Relaxed structures from a DFT study of these cases:
- a 2-atom Cu cluster on Si(100)-(2×1), with one OH and one H on each dimer, and every OH on the same side of the row
- a single Cu adatom on Si(100)-(2×1), with one OH and one H on each dimer, and every OH on the same side of the row
- a 3-atom Cu cluster on Si(100)-(2×1), with one OH and one H on each dimer, and every OH on the same side of the row
- a 4-atom Cu cluster on Si(100)-(2×1), with one OH and one H on each dimer, and every OH on the same side of the row
- a 5-atom Cu cluster on Si(100)-(2×1), with one OH and one H on each dimer, and every OH on the same side of the row
- a 6-atom Cu cluster on Si(100)-(2×1), with one OH and one H on each dimer, and every OH on the same side of the row

They can include metastable forms and reference structures, such as a clean host or a free molecule. Learned potentials proposed many of the starting structures, and made any amorphous part.

A clean slab (H24O4Si56), relaxed in r2SCAN+rVV10 with the first 32 atoms held:
84
Lattice="10.8715 0 0 0 10.8715 0 0 0 29.5" pbc="T T F"
H 0.806 0.806 2.006
H 6.239 0.804 2
H 1.912 1.912 2.006
H 7.35 1.914 2
H 3.524 3.524 2.006
H 8.957 3.522 2
H 4.63 4.63 2.006
H 10.068 4.632 2
H 0.804 6.239 2
H 6.242 6.242 2.006
H 7.348 7.348 2.006
H 1.914 7.35 2
H 3.522 8.957 2
H 8.959 8.959 2.006
H 4.632 10.068 2
H 10.066 10.066 2.006
Si 0 0 2.928
Si 5.436 0 2.928
Si 2.718 2.718 2.928
Si 8.154 2.718 2.928
Si 0 5.436 2.928
Si 5.436 5.436 2.928
Si 2.718 8.154 2.928
Si 8.154 8.154 2.928
Si 4.077 1.359 4.287
Si 9.513 1.359 4.287
Si 1.359 4.077 4.287
Si 6.795 4.077 4.287
Si 4.077 6.795 4.287
Si 9.513 6.795 4.287
Si 1.359 9.513 4.287
Si 6.795 9.513 4.287
Si 8.131 0.023 5.643
Si 5.457 2.696 5.643
Si 10.849 2.741 5.644
Si 8.175 5.414 5.643
Si 2.695 5.458 5.643
Si 0.022 8.132 5.643
Si 5.413 8.177 5.644
Si 2.739 10.85 5.643
Si 1.357 1.358 6.922
Si 4.075 4.077 6.922
Si 6.792 6.794 6.922
Si 9.511 9.512 6.922
Si 6.795 1.36 7.079
Si 9.512 4.078 7.079
Si 1.36 6.796 7.079
Si 4.077 9.514 7.079
Si 2.727 2.706 8.24
Si 5.444 5.425 8.243
Si 8.163 8.141 8.24
Si 0.008 10.861 8.243
Si 8.158 2.715 8.477
Si 0.004 5.434 8.476
Si 2.722 8.151 8.477
Si 5.44 10.869 8.476
Si 9.582 1.28 9.722
Si 4.014 1.423 9.73
Si 1.429 3.996 9.717
Si 6.732 4.141 9.731
Si 4.147 6.715 9.722
Si 9.45 6.859 9.73
Si 6.865 9.432 9.717
Si 1.296 9.577 9.731
Si 2.218 0.502 10.941
Si 0.497 2.208 10.945
Si 4.936 3.219 10.941
Si 3.213 4.923 10.943
Si 7.654 5.938 10.941
Si 5.933 7.643 10.945
Si 10.372 8.655 10.941
Si 8.649 10.358 10.943
H 2.581 0.138 12.345
H 5.298 2.854 12.344
H 8.017 5.574 12.345
H 10.734 8.29 12.344
O 10.843 2.598 12.476
O 2.678 5.302 12.475
O 5.407 8.034 12.476
O 8.113 10.738 12.475
H 8.656 0.488 12.97
H 0.516 3.227 12.959
H 3.22 5.923 12.97
H 5.952 8.663 12.959

A slab (CuH24O4Si56, net moment 1 μB), relaxed in r2SCAN+rVV10 with the first 32 atoms held:
85
Lattice="10.8715 0 0 0 10.8715 0 0 0 29.5" pbc="T T F"
H 0.806 0.806 2.006
H 6.239 0.804 2
H 1.912 1.912 2.006
H 7.35 1.914 2
H 3.524 3.524 2.006
H 8.957 3.522 2
H 4.63 4.63 2.006
H 10.068 4.632 2
H 0.804 6.239 2
H 6.242 6.242 2.006
H 7.348 7.348 2.006
H 1.914 7.35 2
H 3.522 8.957 2
H 8.959 8.959 2.006
H 4.632 10.068 2
H 10.066 10.066 2.006
Si 0 0 2.928
Si 5.436 0 2.928
Si 2.718 2.718 2.928
Si 8.154 2.718 2.928
Si 0 5.436 2.928
Si 5.436 5.436 2.928
Si 2.718 8.154 2.928
Si 8.154 8.154 2.928
Si 4.077 1.359 4.287
Si 9.513 1.359 4.287
Si 1.359 4.077 4.287
Si 6.795 4.077 4.287
Si 4.077 6.795 4.287
Si 9.513 6.795 4.287
Si 1.359 9.513 4.287
Si 6.795 9.513 4.287
Si 8.139 0.015 5.643
Si 5.463 2.691 5.643
Si 10.852 2.739 5.639
Si 8.167 5.423 5.634
Si 2.698 5.456 5.649
Si 0.024 8.13 5.648
Si 5.415 8.174 5.639
Si 2.731 10.859 5.635
Si 1.355 1.36 6.919
Si 4.081 4.071 6.925
Si 6.793 6.798 6.918
Si 9.516 9.508 6.93
Si 6.801 1.354 7.068
Si 9.518 4.097 7.053
Si 1.362 6.794 7.084
Si 4.059 9.511 7.053
Si 2.717 2.714 8.242
Si 5.439 5.435 8.24
Si 8.162 8.134 8.245
Si 0.018 10.861 8.245
Si 8.192 2.72 8.475
Si 10.866 5.436 8.478
Si 2.719 8.162 8.477
Si 5.437 10.835 8.478
Si 9.585 1.276 9.721
Si 3.969 1.408 9.74
Si 1.411 3.993 9.713
Si 6.747 4.186 9.739
Si 4.153 6.733 9.708
Si 9.45 6.86 9.733
Si 6.868 9.427 9.723
Si 1.294 9.578 9.734
Cu 6.386 1.77 9.765
Si 3.176 4.967 10.916
Si 10.37 8.657 10.945
Si 8.639 10.371 10.946
Si 2.201 0.486 10.978
Si 0.488 2.207 10.958
Si 4.904 3.253 10.973
Si 7.67 5.954 10.977
Si 5.93 7.646 10.956
H 10.751 8.275 12.34
H 2.592 0.113 12.371
H 5.241 2.917 12.389
H 8.042 5.561 12.37
O 10.816 2.613 12.477
O 2.667 5.349 12.453
O 5.375 8.042 12.475
O 8.13 10.741 12.487
H 8.643 0.539 12.949
H 3.199 5.999 12.922
H 0.482 3.244 12.965
H 5.91 8.672 12.967

A slab (CuH24O4Si56), relaxed in r2SCAN+rVV10 with the first 32 atoms held:
85
Lattice="10.8715 0 0 0 10.8715 0 0 0 29.5" pbc="T T F"
H 0.806 0.806 2.006
H 6.239 0.804 2
H 1.912 1.912 2.006
H 7.35 1.914 2
H 3.524 3.524 2.006
H 8.957 3.522 2
H 4.63 4.63 2.006
H 10.068 4.632 2
H 0.804 6.239 2
H 6.242 6.242 2.006
H 7.348 7.348 2.006
H 1.914 7.35 2
H 3.522 8.957 2
H 8.959 8.959 2.006
H 4.632 10.068 2
H 10.066 10.066 2.006
Si 0 0 2.928
Si 5.436 0 2.928
Si 2.718 2.718 2.928
Si 8.154 2.718 2.928
Si 0 5.436 2.928
Si 5.436 5.436 2.928
Si 2.718 8.154 2.928
Si 8.154 8.154 2.928
Si 4.077 1.359 4.287
Si 9.513 1.359 4.287
Si 1.359 4.077 4.287
Si 6.795 4.077 4.287
Si 4.077 6.795 4.287
Si 9.513 6.795 4.287
Si 1.359 9.513 4.287
Si 6.795 9.513 4.287
Si 8.131 0.019 5.633
Si 5.442 2.709 5.631
Si 10.865 2.725 5.644
Si 8.176 5.413 5.64
Si 2.7 5.459 5.633
Si 0.011 8.148 5.631
Si 5.418 8.172 5.649
Si 2.743 10.845 5.644
Si 1.366 1.349 6.935
Si 4.069 4.082 6.924
Si 6.8 6.786 6.932
Si 9.51 9.521 6.923
Si 6.751 1.333 7.044
Si 1.388 6.841 7.044
Si 9.517 4.073 7.065
Si 4.079 9.511 7.084
Si 2.735 2.708 8.234
Si 5.424 5.432 8.233
Si 8.161 8.16 8.224
Si 0.005 10.855 8.24
Si 0.071 5.461 8.445
Si 8.131 2.648 8.45
Si 2.723 8.165 8.481
Si 5.426 10.87 8.476
Cu 8.979 4.612 9.489
Si 9.576 1.258 9.724
Si 4 1.423 9.734
Si 1.45 4.001 9.71
Si 6.648 4.11 9.736
Si 4.127 6.705 9.72
Si 9.482 6.942 9.734
Si 6.878 9.451 9.701
Si 1.295 9.592 9.735
Si 2.2 0.521 10.934
Si 0.481 2.228 10.925
Si 7.627 5.966 10.949
Si 5.911 7.675 10.896
Si 4.891 3.196 10.978
Si 3.206 4.926 10.953
Si 10.394 8.699 10.978
Si 8.641 10.359 10.951
H 2.563 0.159 12.338
H 5.297 2.825 12.367
H 7.995 5.601 12.35
H 10.762 8.29 12.367
O 10.829 2.637 12.454
O 2.641 5.326 12.47
O 5.451 8.041 12.452
O 8.069 10.752 12.467
H 0.509 3.269 12.927
H 5.987 8.705 12.899
H 8.607 0.499 12.971
H 3.176 5.956 12.964

A slab (CuH24O4Si56), relaxed in r2SCAN+rVV10 with the first 32 atoms held:
85
Lattice="10.8715 0 0 0 10.8715 0 0 0 29.5" pbc="T T F"
H 0.806 0.806 2.006
H 6.239 0.804 2
H 1.912 1.912 2.006
H 7.35 1.914 2
H 3.524 3.524 2.006
H 8.957 3.522 2
H 4.63 4.63 2.006
H 10.068 4.632 2
H 0.804 6.239 2
H 6.242 6.242 2.006
H 7.348 7.348 2.006
H 1.914 7.35 2
H 3.522 8.957 2
H 8.959 8.959 2.006
H 4.632 10.068 2
H 10.066 10.066 2.006
Si 0 0 2.928
Si 5.436 0 2.928
Si 2.718 2.718 2.928
Si 8.154 2.718 2.928
Si 0 5.436 2.928
Si 5.436 5.436 2.928
Si 2.718 8.154 2.928
Si 8.154 8.154 2.928
Si 4.077 1.359 4.287
Si 9.513 1.359 4.287
Si 1.359 4.077 4.287
Si 6.795 4.077 4.287
Si 4.077 6.795 4.287
Si 9.513 6.795 4.287
Si 1.359 9.513 4.287
Si 6.795 9.513 4.287
Si 8.149 0.005 5.645
Si 5.456 2.697 5.639
Si 10.854 2.74 5.633
Si 8.164 5.43 5.631
Si 2.701 5.453 5.649
Si 0.025 8.128 5.644
Si 5.415 8.172 5.633
Si 2.725 10.864 5.631
Si 1.35 1.363 6.924
Si 4.082 4.068 6.934
Si 6.792 6.804 6.922
Si 9.521 9.502 6.937
Si 9.543 4.124 7.042
Si 4.033 9.485 7.041
Si 6.8 1.354 7.06
Si 1.361 6.793 7.083
Si 2.705 2.713 8.232
Si 5.444 5.443 8.223
Si 8.159 8.138 8.238
Si 0.018 10.862 8.233
Si 8.228 2.748 8.445
Si 5.407 10.798 8.449
Si 0.005 5.446 8.481
Si 2.708 8.151 8.476
Cu 6.251 1.905 9.45
Si 9.604 1.285 9.708
Si 3.927 1.389 9.734
Si 1.41 3.986 9.718
Si 6.766 4.226 9.732
Si 4.161 6.731 9.701
Si 9.449 6.874 9.733
Si 6.856 9.413 9.72
Si 1.282 9.577 9.732
Si 4.914 3.242 10.941
Si 3.197 4.951 10.889
Si 5.923 7.642 10.948
Si 10.353 8.675 10.929
Si 8.633 10.382 10.918
Si 2.171 0.478 10.977
Si 0.488 2.208 10.951
Si 7.677 5.983 10.976
H 5.29 2.869 12.337
H 10.714 8.314 12.334
H 2.578 0.107 12.366
O 2.741 5.312 12.448
H 8.044 5.573 12.365
O 8.107 10.793 12.445
O 10.797 2.612 12.467
O 5.353 8.037 12.464
H 8.659 0.553 12.918
H 3.279 5.975 12.895
H 0.462 3.244 12.957
H 5.892 8.657 12.966

A clean slab (H24O4Si56), relaxed in PBEsol with the first 32 atoms held:
84
Lattice="10.8715 0 0 0 10.8715 0 0 0 29.5" pbc="T T F"
H 0.806 0.806 2.006
H 6.239 0.804 2
H 1.912 1.912 2.006
H 7.35 1.914 2
H 3.524 3.524 2.006
H 8.957 3.522 2
H 4.63 4.63 2.006
H 10.068 4.632 2
H 0.804 6.239 2
H 6.242 6.242 2.006
H 7.348 7.348 2.006
H 1.914 7.35 2
H 3.522 8.957 2
H 8.959 8.959 2.006
H 4.632 10.068 2
H 10.066 10.066 2.006
Si 0 0 2.928
Si 5.436 0 2.928
Si 2.718 2.718 2.928
Si 8.154 2.718 2.928
Si 0 5.436 2.928
Si 5.436 5.436 2.928
Si 2.718 8.154 2.928
Si 8.154 8.154 2.928
Si 4.077 1.359 4.287
Si 9.513 1.359 4.287
Si 1.359 4.077 4.287
Si 6.795 4.077 4.287
Si 4.077 6.795 4.287
Si 9.513 6.795 4.287
Si 1.359 9.513 4.287
Si 6.795 9.513 4.287
Si 8.129 0.024 5.639
Si 5.457 2.696 5.64
Si 10.847 2.742 5.639
Si 8.175 5.414 5.64
Si 2.694 5.46 5.639
Si 0.022 8.132 5.64
Si 5.412 8.178 5.639
Si 2.74 10.85 5.64
Si 1.356 1.36 6.915
Si 4.074 4.078 6.915
Si 6.792 6.796 6.915
Si 9.51 9.514 6.915
Si 6.795 1.36 7.072
Si 9.513 4.078 7.072
Si 1.359 6.796 7.072
Si 4.077 9.514 7.072
Si 2.728 2.706 8.233
Si 5.446 5.424 8.233
Si 8.164 8.142 8.233
Si 0.01 10.859 8.233
Si 8.16 2.713 8.465
Si 0.006 5.431 8.465
Si 2.724 8.149 8.465
Si 5.442 10.867 8.465
Si 9.581 1.277 9.708
Si 4.017 1.42 9.714
Si 1.427 3.995 9.708
Si 6.734 4.138 9.714
Si 4.145 6.713 9.708
Si 9.452 6.856 9.714
Si 6.863 9.431 9.708
Si 1.299 9.574 9.714
Si 2.217 0.502 10.916
Si 0.499 2.199 10.926
Si 4.935 3.22 10.916
Si 3.216 4.917 10.926
Si 7.652 5.938 10.916
Si 5.934 7.635 10.926
Si 10.37 8.656 10.916
Si 8.652 10.353 10.926
H 2.579 0.138 12.331
H 5.297 2.856 12.331
H 8.015 5.574 12.331
H 10.733 8.292 12.331
O 10.847 2.579 12.471
O 2.694 5.297 12.471
O 5.412 8.015 12.471
O 8.13 10.733 12.471
H 8.692 0.493 12.95
H 0.538 3.211 12.95
H 3.256 5.929 12.95
H 5.974 8.647 12.95

A slab (CuH24O4Si56), relaxed in PBEsol with the first 32 atoms held:
85
Lattice="10.8715 0 0 0 10.8715 0 0 0 29.5" pbc="T T F"
H 0.806 0.806 2.006
H 6.239 0.804 2
H 1.912 1.912 2.006
H 7.35 1.914 2
H 3.524 3.524 2.006
H 8.957 3.522 2
H 4.63 4.63 2.006
H 10.068 4.632 2
H 0.804 6.239 2
H 6.242 6.242 2.006
H 7.348 7.348 2.006
H 1.914 7.35 2
H 3.522 8.957 2
H 8.959 8.959 2.006
H 4.632 10.068 2
H 10.066 10.066 2.006
Si 0 0 2.928
Si 5.436 0 2.928
Si 2.718 2.718 2.928
Si 8.154 2.718 2.928
Si 0 5.436 2.928
Si 5.436 5.436 2.928
Si 2.718 8.154 2.928
Si 8.154 8.154 2.928
Si 4.077 1.359 4.287
Si 9.513 1.359 4.287
Si 1.359 4.077 4.287
Si 6.795 4.077 4.287
Si 4.077 6.795 4.287
Si 9.513 6.795 4.287
Si 1.359 9.513 4.287
Si 6.795 9.513 4.287
Si 8.15 0.004 5.641
Si 5.457 2.696 5.636
Si 10.853 2.74 5.629
Si 8.163 5.431 5.627
Si 2.7 5.454 5.645
Si 0.026 8.127 5.641
Si 5.414 8.173 5.629
Si 2.724 10.864 5.628
Si 1.349 1.365 6.919
Si 4.082 4.069 6.927
Si 6.792 6.806 6.917
Si 9.521 9.502 6.931
Si 9.547 4.128 7.032
Si 4.029 9.482 7.032
Si 6.8 1.353 7.051
Si 1.362 6.791 7.075
Si 2.708 2.712 8.223
Si 5.446 5.44 8.213
Si 8.16 8.138 8.232
Si 0.019 10.861 8.225
Si 8.232 2.748 8.427
Si 5.407 10.794 8.433
Si 0.009 5.445 8.471
Si 2.709 8.148 8.465
Cu 6.261 1.9 9.434
Si 9.601 1.284 9.694
Si 3.93 1.383 9.716
Si 1.408 3.981 9.706
Si 6.772 4.224 9.713
Si 4.162 6.729 9.685
Si 9.452 6.872 9.717
Si 6.853 9.412 9.709
Si 1.284 9.573 9.716
Si 0.492 2.198 10.93
Si 4.914 3.242 10.91
Si 3.201 4.945 10.865
Si 5.928 7.632 10.928
Si 10.348 8.679 10.903
Si 8.633 10.379 10.899
Si 2.17 0.475 10.952
Si 7.678 5.983 10.952
H 5.288 2.87 12.319
H 10.708 8.319 12.321
H 2.578 0.107 12.354
O 2.759 5.3 12.438
H 8.043 5.573 12.353
O 8.121 10.783 12.441
O 10.808 2.595 12.46
O 5.361 8.018 12.457
H 8.692 0.552 12.901
H 0.489 3.233 12.944
H 3.315 5.971 12.872
H 5.918 8.644 12.953

A clean slab (H24O4Si56), relaxed in rev-vdW-DF2 with the first 32 atoms held:
84
Lattice="10.8715 0 0 0 10.8715 0 0 0 29.5" pbc="T T F"
H 0.806 0.806 2.006
H 6.239 0.804 2
H 1.912 1.912 2.006
H 7.35 1.914 2
H 3.524 3.524 2.006
H 8.957 3.522 2
H 4.63 4.63 2.006
H 10.068 4.632 2
H 0.804 6.239 2
H 6.242 6.242 2.006
H 7.348 7.348 2.006
H 1.914 7.35 2
H 3.522 8.957 2
H 8.959 8.959 2.006
H 4.632 10.068 2
H 10.066 10.066 2.006
Si 0 0 2.928
Si 5.436 0 2.928
Si 2.718 2.718 2.928
Si 8.154 2.718 2.928
Si 0 5.436 2.928
Si 5.436 5.436 2.928
Si 2.718 8.154 2.928
Si 8.154 8.154 2.928
Si 4.077 1.359 4.287
Si 9.513 1.359 4.287
Si 1.359 4.077 4.287
Si 6.795 4.077 4.287
Si 4.077 6.795 4.287
Si 9.513 6.795 4.287
Si 1.359 9.513 4.287
Si 6.795 9.513 4.287
Si 8.131 0.022 5.653
Si 5.457 2.697 5.653
Si 10.849 2.74 5.653
Si 8.174 5.415 5.653
Si 2.696 5.458 5.653
Si 0.021 8.133 5.653
Si 5.413 8.176 5.653
Si 2.738 10.851 5.653
Si 1.357 1.358 6.942
Si 4.075 4.076 6.942
Si 6.792 6.794 6.942
Si 9.511 9.512 6.942
Si 6.795 1.36 7.095
Si 9.512 4.078 7.095
Si 1.359 6.796 7.095
Si 4.077 9.514 7.095
Si 2.728 2.704 8.27
Si 5.444 5.423 8.272
Si 8.163 8.14 8.27
Si 0.009 10.859 8.272
Si 8.158 2.716 8.501
Si 0.004 5.434 8.5
Si 2.722 8.151 8.501
Si 5.44 10.869 8.5
Si 9.581 1.281 9.757
Si 4.016 1.421 9.768
Si 1.428 3.998 9.753
Si 6.734 4.139 9.768
Si 4.145 6.717 9.757
Si 9.452 6.857 9.768
Si 6.864 9.434 9.753
Si 1.298 9.575 9.768
Si 2.222 0.499 10.988
Si 0.494 2.209 10.987
Si 4.939 3.216 10.988
Si 3.21 4.925 10.987
Si 7.657 5.935 10.988
Si 5.93 7.645 10.987
Si 10.375 8.652 10.988
Si 8.646 10.361 10.987
H 2.593 0.127 12.398
H 5.311 2.844 12.398
H 8.029 5.562 12.398
H 10.746 8.28 12.398
O 10.82 2.603 12.528
O 2.657 5.313 12.527
O 5.384 8.038 12.528
O 8.093 10.748 12.527
H 8.641 0.506 13.027
H 0.497 3.239 13.019
H 3.205 5.942 13.027
H 5.933 8.674 13.019

A slab (CuH24O4Si56), relaxed in rev-vdW-DF2 with the first 32 atoms held:
85
Lattice="10.8715 0 0 0 10.8715 0 0 0 29.5" pbc="T T F"
H 0.806 0.806 2.006
H 6.239 0.804 2
H 1.912 1.912 2.006
H 7.35 1.914 2
H 3.524 3.524 2.006
H 8.957 3.522 2
H 4.63 4.63 2.006
H 10.068 4.632 2
H 0.804 6.239 2
H 6.242 6.242 2.006
H 7.348 7.348 2.006
H 1.914 7.35 2
H 3.522 8.957 2
H 8.959 8.959 2.006
H 4.632 10.068 2
H 10.066 10.066 2.006
Si 0 0 2.928
Si 5.436 0 2.928
Si 2.718 2.718 2.928
Si 8.154 2.718 2.928
Si 0 5.436 2.928
Si 5.436 5.436 2.928
Si 2.718 8.154 2.928
Si 8.154 8.154 2.928
Si 4.077 1.359 4.287
Si 9.513 1.359 4.287
Si 1.359 4.077 4.287
Si 6.795 4.077 4.287
Si 4.077 6.795 4.287
Si 9.513 6.795 4.287
Si 1.359 9.513 4.287
Si 6.795 9.513 4.287
Si 10.856 2.74 5.645
Si 8.165 5.43 5.641
Si 5.414 8.171 5.644
Si 2.725 10.863 5.642
Si 8.14 0.014 5.652
Si 5.46 2.692 5.651
Si 2.699 5.455 5.659
Si 0.023 8.129 5.654
Si 1.355 1.366 6.948
Si 4.081 4.068 6.949
Si 6.79 6.8 6.946
Si 9.514 9.507 6.949
Si 6.798 1.356 7.093
Si 9.541 4.122 7.062
Si 1.359 6.795 7.102
Si 4.035 9.488 7.062
Si 2.711 2.718 8.274
Si 5.44 5.435 8.264
Si 8.156 8.143 8.274
Si 0.014 10.862 8.266
Si 8.206 2.744 8.475
Si 0.001 5.449 8.507
Si 2.706 8.156 8.501
Si 5.412 10.821 8.482
Si 9.591 1.29 9.746
Cu 6.364 1.798 9.697
Si 4.153 6.738 9.74
Si 3.946 1.401 9.787
Si 1.402 3.994 9.76
Si 6.756 4.209 9.784
Si 9.447 6.873 9.775
Si 6.849 9.426 9.764
Si 1.284 9.578 9.774
Si 2.178 0.483 11.028
Si 0.478 2.212 11.001
Si 4.901 3.256 11.026
Si 3.173 4.975 10.958
Si 7.672 5.977 11.028
Si 5.917 7.649 11
Si 10.361 8.667 10.99
Si 8.632 10.384 10.979
H 2.581 0.103 12.426
H 5.249 2.91 12.449
H 8.049 5.57 12.426
H 10.733 8.294 12.4
O 10.757 2.611 12.525
O 2.677 5.363 12.515
O 5.324 8.046 12.524
O 8.104 10.789 12.524
H 8.653 0.57 12.994
H 0.419 3.245 13.036
H 3.216 6.032 12.973
H 5.864 8.671 13.039

A slab (Cu2H24O4Si56), relaxed in r2SCAN+rVV10 with the first 32 atoms held:
86
Lattice="10.8715 0 0 0 10.8715 0 0 0 29.5" pbc="T T F"
H 0.806 0.806 2.006
H 6.239 0.804 2
H 1.912 1.912 2.006
H 7.35 1.914 2
H 3.524 3.524 2.006
H 8.957 3.522 2
H 4.63 4.63 2.006
H 10.068 4.632 2
H 0.804 6.239 2
H 6.242 6.242 2.006
H 7.348 7.348 2.006
H 1.914 7.35 2
H 3.522 8.957 2
H 8.959 8.959 2.006
H 4.632 10.068 2
H 10.066 10.066 2.006
Si 0 0 2.928
Si 5.436 0 2.928
Si 2.718 2.718 2.928
Si 8.154 2.718 2.928
Si 0 5.436 2.928
Si 5.436 5.436 2.928
Si 2.718 8.154 2.928
Si 8.154 8.154 2.928
Si 4.077 1.359 4.287
Si 9.513 1.359 4.287
Si 1.359 4.077 4.287
Si 6.795 4.077 4.287
Si 4.077 6.795 4.287
Si 9.513 6.795 4.287
Si 1.359 9.513 4.287
Si 6.795 9.513 4.287
Si 8.134 0.02 5.646
Si 5.455 2.701 5.64
Si 10.853 2.738 5.649
Si 8.177 5.417 5.645
Si 2.698 5.453 5.646
Si 0.014 8.132 5.643
Si 2.737 10.856 5.65
Si 5.412 8.179 5.651
Si 1.362 1.365 6.939
Si 4.077 4.072 6.928
Si 6.801 6.799 6.927
Si 9.512 9.511 6.931
Si 6.777 1.349 7.067
Si 9.514 4.078 7.077
Si 1.359 6.798 7.067
Si 4.074 9.52 7.087
Si 5.441 5.437 8.238
Si 0.024 10.845 8.25
Si 2.744 2.703 8.266
Si 8.14 8.165 8.26
Si 8.15 2.7 8.449
Si 5.436 0.013 8.488
Si 0.015 5.426 8.472
Si 2.705 8.148 8.466
Si 9.61 1.262 9.746
Si 4.132 6.723 9.69
Si 6.842 9.452 9.741
Si 1.306 9.563 9.737
Si 4.018 1.419 9.754
Si 1.445 3.963 9.787
Si 6.692 4.154 9.77
Si 9.424 6.885 9.769
Cu 8.731 3.31 10.677
Cu 10.358 4.926 10.77
Si 5.87 7.672 10.939
Si 2.262 0.443 10.973
Si 0.532 2.15 11.023
Si 4.91 3.222 10.987
Si 3.22 4.966 10.973
Si 7.62 5.962 10.991
Si 10.379 8.668 10.968
Si 8.642 10.358 10.965
H 2.69 0.007 12.335
H 5.31 2.855 12.379
H 7.845 5.734 12.449
H 10.745 8.288 12.367
O 2.732 5.469 12.476
O 5.271 8.042 12.452
O 8.122 10.757 12.496
O 0.284 2.274 12.664
H 10.583 3.024 12.88
H 3.273 6.158 12.877
H 8.764 0.345 13.047
H 5.805 8.633 12.992

A slab (Cu2H24O4Si56), relaxed in r2SCAN+rVV10 with the first 32 atoms held:
86
Lattice="10.8715 0 0 0 10.8715 0 0 0 29.5" pbc="T T F"
H 0.806 0.806 2.006
H 6.239 0.804 2
H 1.912 1.912 2.006
H 7.35 1.914 2
H 3.524 3.524 2.006
H 8.957 3.522 2
H 4.63 4.63 2.006
H 10.068 4.632 2
H 0.804 6.239 2
H 6.242 6.242 2.006
H 7.348 7.348 2.006
H 1.914 7.35 2
H 3.522 8.957 2
H 8.959 8.959 2.006
H 4.632 10.068 2
H 10.066 10.066 2.006
Si 0 0 2.928
Si 5.436 0 2.928
Si 2.718 2.718 2.928
Si 8.154 2.718 2.928
Si 0 5.436 2.928
Si 5.436 5.436 2.928
Si 2.718 8.154 2.928
Si 8.154 8.154 2.928
Si 4.077 1.359 4.287
Si 9.513 1.359 4.287
Si 1.359 4.077 4.287
Si 6.795 4.077 4.287
Si 4.077 6.795 4.287
Si 9.513 6.795 4.287
Si 1.359 9.513 4.287
Si 6.795 9.513 4.287
Si 8.134 0.02 5.644
Si 5.455 2.699 5.637
Si 10.851 2.74 5.644
Si 8.179 5.415 5.641
Si 2.698 5.454 5.644
Si 0.016 8.131 5.639
Si 5.412 8.179 5.647
Si 2.738 10.855 5.647
Si 1.359 1.367 6.933
Si 4.078 4.072 6.925
Si 6.802 6.796 6.922
Si 9.512 9.509 6.927
Si 6.78 1.351 7.069
Si 9.514 4.079 7.077
Si 1.359 6.798 7.07
Si 4.075 9.519 7.084
Si 5.445 5.434 8.231
Si 0.02 10.85 8.241
Si 2.735 2.708 8.259
Si 8.142 8.161 8.253
Si 8.15 2.703 8.448
Si 5.437 0.013 8.482
Si 0.013 5.429 8.472
Si 2.707 8.148 8.46
Si 9.621 1.261 9.744
Si 4.011 1.42 9.749
Si 4.134 6.719 9.684
Si 6.848 9.454 9.737
Si 1.305 9.569 9.732
Si 1.449 3.956 9.79
Si 6.686 4.165 9.775
Si 9.414 6.893 9.774
Cu 8.723 3.301 10.664
Cu 10.349 4.921 10.741
Si 5.859 7.686 10.945
Si 2.271 0.432 10.985
Si 0.548 2.133 11.024
Si 4.905 3.222 10.98
Si 3.221 4.965 10.969
Si 7.601 5.982 11.001
Si 10.378 8.674 10.961
Si 8.645 10.361 10.96
H 2.727 10.842 12.33
H 5.301 2.857 12.373
O 5.227 8.079 12.439
H 10.742 8.298 12.362
O 2.737 5.47 12.473
H 7.843 5.735 12.452
O 8.125 10.76 12.491
O 0.267 2.283 12.657
H 10.558 3.036 12.847
H 3.273 6.165 12.871
H 8.764 0.357 13.038
H 5.751 8.673 12.985

A slab (Cu2H24O4Si56), relaxed in r2SCAN+rVV10 with the first 32 atoms held:
86
Lattice="10.8715 0 0 0 10.8715 0 0 0 29.5" pbc="T T F"
H 0.806 0.806 2.006
H 6.239 0.804 2
H 1.912 1.912 2.006
H 7.35 1.914 2
H 3.524 3.524 2.006
H 8.957 3.522 2
H 4.63 4.63 2.006
H 10.068 4.632 2
H 0.804 6.239 2
H 6.242 6.242 2.006
H 7.348 7.348 2.006
H 1.914 7.35 2
H 3.522 8.957 2
H 8.959 8.959 2.006
H 4.632 10.068 2
H 10.066 10.066 2.006
Si 0 0 2.928
Si 5.436 0 2.928
Si 2.718 2.718 2.928
Si 8.154 2.718 2.928
Si 0 5.436 2.928
Si 5.436 5.436 2.928
Si 2.718 8.154 2.928
Si 8.154 8.154 2.928
Si 4.077 1.359 4.287
Si 9.513 1.359 4.287
Si 1.359 4.077 4.287
Si 6.795 4.077 4.287
Si 4.077 6.795 4.287
Si 9.513 6.795 4.287
Si 1.359 9.513 4.287
Si 6.795 9.513 4.287
Si 8.138 0.019 5.643
Si 5.464 2.7 5.638
Si 10.853 2.737 5.639
Si 8.168 5.412 5.642
Si 2.697 5.459 5.645
Si 0.019 8.145 5.648
Si 5.414 8.171 5.647
Si 2.732 10.849 5.644
Si 1.335 1.341 6.929
Si 4.094 4.087 6.921
Si 6.785 6.78 6.934
Si 9.523 9.534 6.943
Si 6.809 1.369 7.065
Si 9.508 4.067 7.063
Si 1.358 6.802 7.075
Si 4.072 9.511 7.076
Si 2.744 2.689 8.195
Si 8.173 8.132 8.221
Si 10.832 0.046 8.312
Si 5.438 5.422 8.29
Si 5.46 10.866 8.445
Si 8.174 2.708 8.476
Si 10.856 5.437 8.45
Si 2.707 8.161 8.484
Si 1.444 3.998 9.634
Si 4.01 1.39 9.692
Si 9.446 6.856 9.731
Si 6.883 9.431 9.672
Si 1.266 9.577 9.733
Si 6.778 4.128 9.767
Si 4.136 6.745 9.757
Si 9.52 1.332 9.888
Si 2.256 0.461 10.941
Si 0.624 2.219 10.914
Si 4.845 3.231 10.874
Si 3.151 4.946 10.924
Si 5.939 7.692 10.942
Si 7.643 5.973 10.96
Si 10.364 8.635 10.966
Si 8.623 10.304 10.995
Cu 6.938 2.938 11.837
Cu 9.159 2.574 11.983
H 2.639 0.132 12.346
H 5.299 2.83 12.339
O 2.514 5.221 12.443
H 8.005 5.661 12.377
H 10.751 8.241 12.354
O 0.279 2.745 12.508
O 5.482 8.153 12.473
O 8.088 10.55 12.551
H 7.909 0.627 12.723
H 0.695 3.574 12.78
H 6.069 8.793 12.893
H 3.013 5.797 13.03
